Relaxed structures: Pm-3n Mo3Ge(110) on Fm-3m Al(100)

2 cells of Mo3Ge(110) on 9 of Al(100), with [1-1-1] along [011]; the film is strained by +4.8% and −1.2% in the plane and −0.9% along its normal. The learned potential PET-MAD placed the film on the substrate, for up to three pairs of terminations. DFT then relaxed up to 6 Å on each side of the interface, with the rest of the substrate held and the rest of the film rigid, and the same atoms of each slab alone.

The interface (54 Al, 16 Ge and 48 Mo atoms), relaxed in r2SCAN+rVV10:
118
Lattice="-8.4381 0 0 -2.8127 -8.4381 0 0 0 38.4" pbc="T T F"
Al -9.847 -7.035 7.001
Al -7.034 -7.035 7.001
Al -4.221 -7.035 7.001
Al -7.034 -4.223 7.001
Al -4.221 -4.223 7.001
Al -1.409 -4.223 7.001
Al -7.034 -1.41 7.001
Al -4.221 -1.41 7.001
Al -1.409 -1.41 7.001
Al -8.441 -5.627 9.031
Al -5.628 -5.627 9.031
Al -2.815 -5.627 9.031
Al -8.441 -2.814 9.031
Al -5.628 -2.814 9.031
Al -2.815 -2.814 9.031
Al -5.628 -0.002 9.031
Al -2.815 -0.002 9.031
Al -0.003 -0.002 9.031
Al -9.845 -7.032 11.045
Al -7.032 -7.032 11.045
Al -4.219 -7.032 11.045
Al -7.032 -4.219 11.045
Al -4.219 -4.219 11.045
Al -1.407 -4.219 11.045
Al -7.032 -1.407 11.045
Al -4.219 -1.407 11.045
Al -1.407 -1.407 11.045
Al -5.641 -5.58 12.878
Al -2.812 -0.062 12.932
Al -11.185 -8.427 12.985
Al -8.496 -5.639 13.004
Al -2.758 -5.616 13.028
Al -8.484 -2.832 13.039
Al -5.615 -0.002 13.025
Al -5.64 -2.768 13.063
Al -2.846 -2.834 13.148
Al -6.879 -7.042 14.729
Al -4.198 -7.013 14.784
Al -4.383 -4.402 14.954
Al -7.308 -4.307 15.032
Al -1.419 -1.209 14.993
Al -7.001 -1.338 15.065
Al -9.995 -5.022 16.08
Al -8.899 -7.31 16.267
Al -4.39 -0.833 16.262
Al -2.881 -2.884 16.395
Al -3.077 -7.926 16.994
Al -5.604 -6.497 17.013
Al -5.891 -3.523 17.043
Al -8.469 -2.407 16.998
Al -7.913 -5.1 17.808
Al -3.623 -5.019 17.852
Al -6.469 -0.887 17.909
Al -2.29 -0.836 17.907
Mo -7.204 -7.688 18.605
Mo -10.011 -6.639 18.602
Mo -4.352 -2.402 18.643
Mo -1.541 -3.51 18.656
Mo -4.358 -7.165 19.484
Mo -5.773 -5.069 19.463
Mo -7.195 -2.979 19.493
Mo -8.599 -0.848 19.494
Mo -8.618 -5.612 20.365
Mo -2.943 -4.521 20.389
Mo -2.99 -1.384 20.403
Mo -5.746 -0.294 20.386
Ge -10.696 -7.182 21.201
Ge -6.473 -7.162 21.195
Ge -5.091 -2.963 21.204
Ge -9.285 -2.946 21.22
Mo -4.377 -5.606 22.08
Mo -7.182 -4.533 22.075
Mo -7.184 -1.378 22.087
Mo -1.552 -0.299 22.084
Mo -8.586 -7.17 22.934
Mo -9.995 -5.069 22.941
Mo -2.968 -2.954 22.936
Mo -4.369 -0.846 22.95
Mo -2.961 -7.705 23.79
Mo -5.778 -6.642 23.788
Mo -5.778 -3.491 23.785
Mo -8.59 -2.422 23.793
Ge -7.886 -5.063 24.655
Ge -3.666 -5.065 24.652
Ge -6.479 -0.846 24.652
Ge -2.26 -0.844 24.655
Mo -7.187 -7.707 25.518
Mo -9.994 -6.644 25.516
Mo -1.561 -3.488 25.518
Mo -4.369 -2.425 25.516
Mo -4.37 -7.171 26.378
Mo -5.775 -5.061 26.383
Mo -7.183 -2.952 26.378
Mo -8.588 -0.842 26.383
Mo -8.596 -5.603 27.244
Mo -2.958 -4.529 27.246
Mo -2.971 -1.383 27.244
Mo -5.77 -0.31 27.246
Ge -10.697 -7.161 28.088
Ge -6.476 -7.183 28.085
Ge -9.289 -2.964 28.085
Ge -5.071 -2.942 28.088
Mo -4.443 -5.638 28.952
Mo -7.109 -4.488 28.951
Mo -7.256 -1.419 28.952
Mo -1.484 -0.269 28.951
Mo -8.587 -7.175 29.781
Mo -9.993 -5.067 29.758
Mo -2.962 -2.956 29.781
Mo -4.367 -0.848 29.758
Mo -2.87 -7.598 30.665
Mo -5.866 -6.752 30.668
Mo -5.683 -3.379 30.665
Mo -8.679 -2.533 30.668
Ge -3.694 -5.087 31.394
Ge -7.856 -5.046 31.401
Ge -6.507 -0.868 31.394
Ge -2.231 -0.827 31.401

The strained slab of Pm-3n Mo3Ge(110) alone (16 Ge and 48 Mo atoms), relaxed in r2SCAN+rVV10:
64
Lattice="-8.4381 0 0 -2.8127 -8.4381 0 0 0 25.6" pbc="T T F"
Mo -6.989 -7.513 6.494
Mo -10.187 -6.882 6.496
Mo -1.363 -3.294 6.494
Mo -4.562 -2.663 6.496
Mo -4.43 -7.175 7.335
Mo -7.242 -2.956 7.335
Mo -5.732 -5.029 7.359
Mo -8.545 -0.81 7.358
Mo -8.642 -5.628 7.849
Mo -3.017 -1.409 7.849
Mo -2.903 -4.528 7.86
Mo -5.716 -0.309 7.86
Ge -6.519 -7.169 8.983
Ge -10.688 -7.148 8.982
Ge -9.331 -2.95 8.983
Ge -5.063 -2.929 8.982
Mo -4.334 -5.542 9.738
Mo -7.24 -4.567 9.726
Mo -7.146 -1.323 9.738
Mo -1.614 -0.348 9.726
Mo -8.601 -7.175 10.635
Mo -9.994 -5.056 10.63
Mo -2.976 -2.956 10.635
Mo -4.369 -0.837 10.63
Mo -3.001 -7.717 11.479
Mo -5.76 -6.61 11.484
Mo -5.814 -3.498 11.479
Mo -8.572 -2.391 11.484
Ge -7.891 -5.058 12.335
Ge -3.671 -5.06 12.332
Ge -6.484 -0.841 12.332
Ge -2.265 -0.839 12.335
Mo -7.192 -7.702 13.198
Mo -10 -6.639 13.196
Mo -1.567 -3.483 13.198
Mo -4.374 -2.42 13.196
Mo -4.375 -7.166 14.059
Mo -5.781 -5.056 14.063
Mo -7.188 -2.947 14.059
Mo -8.593 -0.837 14.063
Mo -8.602 -5.597 14.924
Mo -2.963 -4.524 14.926
Mo -2.976 -1.378 14.924
Mo -5.776 -0.305 14.926
Ge -10.702 -7.156 15.768
Ge -6.482 -7.177 15.766
Ge -9.294 -2.958 15.766
Ge -5.077 -2.937 15.768
Mo -4.448 -5.633 16.632
Mo -7.115 -4.483 16.632
Mo -7.261 -1.414 16.632
Mo -1.49 -0.264 16.632
Mo -9.998 -5.061 17.438
Mo -4.373 -0.842 17.438
Mo -8.592 -7.17 17.461
Mo -2.967 -2.951 17.461
Mo -2.875 -7.593 18.345
Mo -5.872 -6.746 18.348
Mo -5.688 -3.374 18.345
Mo -8.684 -2.527 18.348
Ge -3.7 -5.082 19.074
Ge -7.862 -5.041 19.081
Ge -6.513 -0.863 19.074
Ge -2.236 -0.822 19.081

The interface (54 Al, 16 Ge and 48 Mo atoms), relaxed in r2SCAN+rVV10:
118
Lattice="-8.4381 0 0 -2.8127 -8.4381 0 0 0 38.4" pbc="T T F"
Al -9.847 -7.035 6.724
Al -7.034 -7.035 6.724
Al -4.221 -7.035 6.724
Al -7.034 -4.223 6.724
Al -4.221 -4.223 6.724
Al -1.409 -4.223 6.724
Al -7.034 -1.41 6.724
Al -4.221 -1.41 6.724
Al -1.409 -1.41 6.724
Al -8.441 -5.627 8.754
Al -5.628 -5.627 8.754
Al -2.815 -5.627 8.754
Al -8.441 -2.814 8.754
Al -5.628 -2.814 8.754
Al -2.815 -2.814 8.754
Al -5.628 -0.002 8.754
Al -2.815 -0.002 8.754
Al -0.003 -0.002 8.754
Al -9.845 -7.032 10.768
Al -7.032 -7.032 10.768
Al -4.219 -7.032 10.768
Al -7.032 -4.219 10.768
Al -4.219 -4.219 10.768
Al -1.407 -4.219 10.768
Al -7.032 -1.407 10.768
Al -4.219 -1.407 10.768
Al -1.407 -1.407 10.768
Al -8.415 -8.434 12.683
Al -2.841 -5.588 12.704
Al -5.592 -2.844 12.698
Al -2.817 0 12.702
Al -0.025 -0.012 12.679
Al -8.434 -5.592 12.769
Al -5.662 -5.614 12.765
Al -8.445 -2.864 12.76
Al -2.781 -2.827 12.767
Al -9.865 -7.022 14.527
Al -7.017 -1.452 14.545
Al -4.308 -7.065 14.614
Al -4.129 -1.352 14.636
Al -7.1 -7.041 14.847
Al -4.198 -4.203 14.763
Al -1.347 -1.417 14.776
Al -6.98 -4.214 14.932
Al -9.848 -4.263 15.004
Al -2.887 -6.121 16.589
Al -5.474 -2.369 16.609
Al -6.992 0 16.678
Al -8.424 -2.756 16.944
Al -8.265 -5.674 17.027
Al -5.617 -6.97 17.117
Al -2.632 -1.496 17.135
Al -2.07 -4.163 18.063
Al -4.819 -0.033 18.107
Ge -3.446 -8.429 18.188
Ge -6.177 -4.284 18.161
Mo -7.013 -1.634 18.843
Mo -9.687 -6.799 18.863
Mo -4.163 -5.838 18.91
Mo -4.098 -2.597 18.932
Mo -8.356 -4.229 19.747
Mo -6.96 -6.364 19.76
Mo -1.307 -2.141 19.76
Mo -2.739 -0.012 19.79
Mo -2.689 -7.891 20.626
Mo -2.735 -4.774 20.616
Mo -5.516 -3.686 20.641
Mo -5.568 -0.574 20.612
Ge -9.062 -6.34 21.466
Ge -4.833 -6.346 21.469
Ge -7.641 -2.124 21.467
Ge -3.427 -2.12 21.472
Mo -6.952 -7.913 22.319
Mo -6.954 -4.778 22.324
Mo -1.315 -3.69 22.317
Mo -1.319 -0.549 22.325
Mo -2.726 -6.344 23.19
Mo -4.131 -4.233 23.197
Mo -5.539 -2.128 23.19
Mo -6.943 -0.014 23.2
Mo -5.54 -6.875 24.039
Mo -8.35 -5.813 24.041
Mo -8.352 -2.656 24.039
Mo -2.725 -1.594 24.041
Ge -6.239 -4.234 24.902
Ge -2.021 -4.232 24.905
Ge -4.833 -0.013 24.905
Ge -0.614 -0.015 24.902
Mo -9.76 -6.876 25.769
Mo -4.129 -5.813 25.766
Mo -4.135 -2.657 25.769
Mo -6.942 -1.594 25.766
Mo -6.941 -6.333 26.615
Mo -8.336 -4.233 26.629
Mo -1.315 -2.114 26.615
Mo -2.711 -0.013 26.629
Mo -2.741 -7.926 27.517
Mo -2.731 -4.76 27.471
Mo -5.554 -3.707 27.517
Mo -5.543 -0.541 27.471
Ge -9.022 -6.315 28.299
Ge -4.84 -6.315 28.291
Ge -7.653 -2.096 28.291
Ge -3.397 -2.096 28.299
Mo -6.867 -7.864 29.183
Mo -1.241 -3.645 29.183
Mo -6.971 -4.765 29.367
Mo -1.345 -0.546 29.367
Mo -4.092 -4.235 29.934
Mo -6.904 -0.015 29.934
Mo -2.715 -6.287 29.953
Mo -5.527 -2.068 29.953
Mo -5.364 -6.925 30.767
Mo -8.177 -2.706 30.767
Mo -8.53 -6.035 30.859
Mo -2.905 -1.817 30.859
Ge -1.947 -4.24 31.648
Ge -4.759 -0.021 31.648

The strained slab of Pm-3n Mo3Ge(110) alone (16 Ge and 48 Mo atoms), relaxed in r2SCAN+rVV10:
64
Lattice="-8.4381 0 0 -2.8127 -8.4381 0 0 0 26.88" pbc="T T F"
Ge -3.351 -8.429 6.709
Ge -6.163 -4.21 6.709
Mo -9.625 -6.891 7.537
Mo -4.319 -6.011 7.461
Mo -4 -2.672 7.537
Mo -7.131 -1.792 7.461
Mo -6.915 -6.272 8.387
Mo -8.309 -4.235 8.399
Mo -1.29 -2.053 8.387
Mo -2.684 -0.016 8.399
Mo -2.74 -4.751 8.92
Mo -5.553 -0.532 8.92
Mo -2.624 -7.84 9.171
Mo -5.437 -3.621 9.171
Ge -9.035 -6.32 10.037
Ge -4.795 -6.315 10.037
Ge -7.608 -2.096 10.037
Ge -3.41 -2.101 10.037
Mo -6.953 -7.939 10.829
Mo -1.328 -3.72 10.829
Mo -6.918 -4.75 10.897
Mo -1.293 -0.531 10.897
Mo -2.711 -6.316 11.728
Mo -4.116 -4.251 11.735
Mo -5.523 -2.097 11.728
Mo -6.929 -0.032 11.735
Mo -5.538 -6.881 12.575
Mo -8.348 -5.819 12.578
Mo -8.35 -2.663 12.575
Mo -2.722 -1.6 12.578
Ge -6.237 -4.24 13.438
Ge -2.018 -4.238 13.441
Ge -4.831 -0.019 13.441
Ge -0.612 -0.021 13.438
Mo -9.758 -6.882 14.305
Mo -4.127 -5.819 14.302
Mo -4.132 -2.663 14.305
Mo -6.94 -1.6 14.302
Mo -6.939 -6.339 15.151
Mo -8.334 -4.239 15.165
Mo -1.313 -2.12 15.151
Mo -2.709 -0.019 15.165
Mo -2.728 -4.766 16.007
Mo -5.541 -0.547 16.007
Mo -2.739 -7.932 16.053
Mo -5.551 -3.713 16.053
Ge -9.02 -6.321 16.835
Ge -4.838 -6.321 16.827
Ge -7.65 -2.102 16.827
Ge -3.395 -2.102 16.835
Mo -6.864 -7.87 17.719
Mo -1.239 -3.651 17.719
Mo -6.969 -4.771 17.904
Mo -1.343 -0.552 17.904
Mo -2.712 -6.293 18.49
Mo -4.089 -4.241 18.47
Mo -5.525 -2.074 18.49
Mo -6.902 -0.021 18.47
Mo -5.362 -6.931 19.303
Mo -8.175 -2.712 19.303
Mo -8.528 -6.042 19.395
Mo -2.902 -1.823 19.395
Ge -1.945 -4.246 20.184
Ge -4.757 -0.027 20.184
